Relaxed surfaces of HgZnSeS (R3m)

Miller indices refer to the conventional cell with roughly a = 4.1 Å, c = 20.3 Å. A slab's termination, or an adsorbate's site, needn't be the most stable one. Unless it was free, the lattice is the bulk crystal's, which may come from another functional.

A (11-20) slab (7 Hg, 7 S, 7 Se and 7 Zn atoms), relaxed in r2SCAN+rVV10:
28
Lattice="7.0471 0 0 2.349 6.6719 0 0 0 26.346" pbc="T T F"
S 4.691 1.023 6.786
Se 2.35 3.972 6.996
Hg 9.067 6.459 7.47
Zn 4.484 3.104 7.63
Hg 3.563 0.106 8.852
S 1.198 0.977 9.099
Zn 1.257 3.287 9.064
Se 5.97 4.13 9.188
S 4.719 0.975 11.057
Se 2.405 4.043 11.142
Hg 0.03 0.004 11.174
Zn 4.759 3.286 11.189
Hg 3.634 0.068 13.173
S 1.237 0.974 13.173
Zn 1.232 3.282 13.173
Se 5.946 4.082 13.173
Hg 0.03 0.004 15.172
Zn 4.759 3.286 15.157
Se 2.405 4.043 15.204
S 4.719 0.975 15.289
S 1.198 0.977 17.247
Se 5.97 4.13 17.158
Zn 1.257 3.287 17.282
Hg 3.563 0.106 17.494
Zn 4.484 3.104 18.716
Hg 9.067 6.459 18.876
Se 2.35 3.972 19.35
S 4.691 1.023 19.56

A (01-18) slab (7 Hg, 7 S, 7 Se and 7 Zn atoms), relaxed in r2SCAN+rVV10 with the first 12 atoms held:
28
Lattice="4.0687 0 0 0 11.524 0 0 0 26.5951" pbc="T T F"
Se 0 4.315 11.15
Zn 2.034 2.914 11.205
Hg 2.034 8.709 11.252
S 0 10.23 11.365
Zn 0 0.041 13.245
Se 2.034 1.442 13.19
Hg 0 5.836 13.292
S 2.034 7.357 13.405
Se 0 10.093 15.23
Hg 2.034 2.963 15.332
Zn 2.034 8.692 15.285
S 0 4.484 15.445
S 0 4.66 7.046
Se 0 10.035 6.965
Hg 2.034 3.415 7.686
Zn 2.034 8.97 7.656
Zn 0 5.726 9.091
Hg 0 11.507 9.129
Se 2.034 7.118 9.168
S 2.034 1.553 9.312
Se 2.034 7.185 17.215
Zn 0 5.788 17.383
S 2.034 1.543 17.462
Hg 0 11.495 17.553
Zn 2.034 3.371 18.803
Hg 2.034 9.043 19.014
Se 0 4.484 19.42
S 0 10.238 19.747

A (10-14) slab (10 Hg, 10 S, 10 Se and 10 Zn atoms), relaxed in r2SCAN+rVV10 with the first 20 atoms held:
40
Lattice="8.1373 0 0 0 8.16 0 0 0 28.5781" pbc="T T F"
S 2.034 4.168 11.312
S 6.103 4.168 11.312
Se 2.034 8.032 11.464
Se 6.103 8.032 11.464
Hg 0 4.049 12.832
Hg 4.069 4.049 12.832
Zn 0 8.082 12.865
Zn 4.069 8.082 12.865
S 0 6.196 14.193
S 4.069 6.196 14.193
Se 0 1.901 14.345
Se 4.069 1.901 14.345
Zn 2.034 1.95 15.746
Zn 6.103 1.95 15.746
Hg 2.034 6.078 15.713
Hg 6.103 6.078 15.713
S 2.034 0.065 17.074
S 6.103 0.065 17.074
Se 2.034 3.929 17.226
Se 6.103 3.929 17.226
Hg 0 0.008 8.161
S 4.069 1.905 8.291
S 0 2.335 8.276
Zn 4.069 4.045 8.33
Se 0 5.769 8.546
Se 4.069 6.288 8.554
Hg 2.029 2.023 9.888
Hg 6.109 2.023 9.889
Zn 2.031 6.058 9.973
Zn 6.107 6.058 9.973
Hg 0.013 0.014 18.619
Hg 4.057 0.01 18.619
Zn 0.014 3.962 18.636
Zn 4.054 3.96 18.636
S 0.277 2.141 20.119
S 3.791 2.139 20.118
Se 4.285 5.957 20.116
Se 7.921 5.959 20.115
Zn 2.034 5.955 20.203
Hg 6.103 2.128 20.362

A (01-15) slab (6 Hg, 6 S, 6 Se and 6 Zn atoms), relaxed in r2SCAN+rVV10 with the first 8 atoms held:
24
Lattice="4.0687 0 0 2.0343 8.8883 0 0 0 28.8882" pbc="T T F"
S 4.069 1.074 12.36
Hg 4.069 8.457 12.599
Se 2.034 4.156 13.508
Zn 4.069 2.805 13.883
S 4.069 7.634 15.005
Hg 2.034 6.128 15.244
Se 4.069 1.828 16.153
Zn 2.034 0.477 16.528
S 4.069 5.798 6.883
Hg 2.034 4.785 7.798
Se 2.034 8.786 8.062
Zn 4.069 7.506 8.468
Hg 4.069 1.742 9.766
S 2.034 3.343 9.828
Se 4.069 6.499 10.862
Zn 2.034 5.174 11.222
Hg 4.069 3.838 17.786
S 2.034 5.347 17.77
Se 4.069 8.396 18.802
Zn 2.034 7.066 19.309
Hg 2.034 1.708 20.067
S 4.069 3.054 20.534
Zn 4.069 5.191 21.287
Se 2.034 6.395 21.644
